Relaxed structures from a DFT study of a free-standing 0.49 nm diameter [100] nanowire of NbP (I41md); 4 atoms per repeat

They can include metastable forms, forms that only their symmetry keeps from distorting, and reference structures, such as a clean host or a free molecule. Many lattices were held, and may come from another functional.

A wire (2 Nb and 2 P atoms), relaxed in PBEsol:
4
Lattice="3.3501 0 0 0 14.4 0 0 -7.2 12.4708" pbc="T F F"
Nb 1.675 3.6 5.014
P 1.675 1.734 6.461
P 1.675 5.466 6.461
Nb 0 3.6 7.005

A wire (2 Nb and 2 P atoms), relaxed in r2SCAN:
4
Lattice="3.3501 0 0 0 14.4 0 0 -7.2 12.4708" pbc="T F F"
Nb 1.675 3.6 5.009
P 1.675 1.73 6.455
P 1.675 5.47 6.454
Nb 0 3.6 7.023
